Relaxed structures: F-43m InAs(110) on F-43m ZnS(110)

3 cells of InAs(110) on 4 of ZnS(110), with [1-1-2] along [1-10]; the film is strained by +1.9% and +1.9% in the plane and −1.3% along its normal. The learned potential PET-MAD placed the film on the substrate, for up to three pairs of terminations. DFT then relaxed up to 6 Å on each side of the interface, with the rest of the substrate held and the rest of the film rigid, and the same atoms of each slab alone.

The strained slab of F-43m InAs(110) alone (33 As and 33 In atoms), relaxed in r2SCAN+rVV10:
66
Lattice="7.595 0 0 0 10.7409 0 0 0 35.84" pbc="T T F"
As 5.318 1.758 7.071
As 2.786 5.338 7.071
As 0.255 8.918 7.071
In 3.022 2.82 7.795
In 0.49 6.4 7.795
In 5.554 9.98 7.795
In 6.446 2.56 9.335
In 3.915 6.141 9.335
In 1.383 9.721 9.335
As 1.359 1.648 9.444
As 6.423 5.229 9.444
As 3.891 8.809 9.443
As 5.189 1.673 11.524
As 2.657 5.253 11.524
As 0.125 8.834 11.524
In 2.668 2.577 11.575
In 0.137 6.158 11.575
In 5.2 9.738 11.574
As 1.359 1.661 13.671
In 6.447 2.572 13.672
As 6.423 5.241 13.671
In 3.915 6.153 13.672
As 3.891 8.822 13.671
In 1.383 9.733 13.672
As 5.157 1.661 15.796
In 2.649 2.572 15.796
As 2.625 5.241 15.796
In 0.118 6.153 15.796
As 0.094 8.822 15.796
In 5.181 9.733 15.796
As 1.359 1.661 17.921
In 6.447 2.572 17.921
As 6.423 5.241 17.921
In 3.915 6.153 17.921
As 3.891 8.822 17.921
In 1.383 9.733 17.921
As 5.157 1.661 20.046
In 2.649 2.572 20.046
As 2.625 5.241 20.046
In 0.118 6.153 20.046
As 0.094 8.822 20.046
In 5.181 9.733 20.046
As 1.359 1.661 22.171
In 6.447 2.572 22.171
As 6.423 5.241 22.171
In 3.915 6.153 22.171
As 3.891 8.822 22.171
In 1.383 9.733 22.171
As 5.179 1.679 24.314
In 2.662 2.583 24.264
As 2.647 5.259 24.314
In 0.13 6.164 24.264
As 0.116 8.84 24.314
In 5.193 9.744 24.264
As 1.343 1.659 26.397
As 6.406 5.239 26.397
As 3.875 8.82 26.397
In 6.437 2.574 26.494
In 3.906 6.155 26.494
In 1.374 9.735 26.494
In 2.998 2.837 28.04
In 0.467 6.417 28.04
In 5.53 9.997 28.04
As 5.3 1.779 28.761
As 2.769 5.359 28.761
As 0.237 8.94 28.761
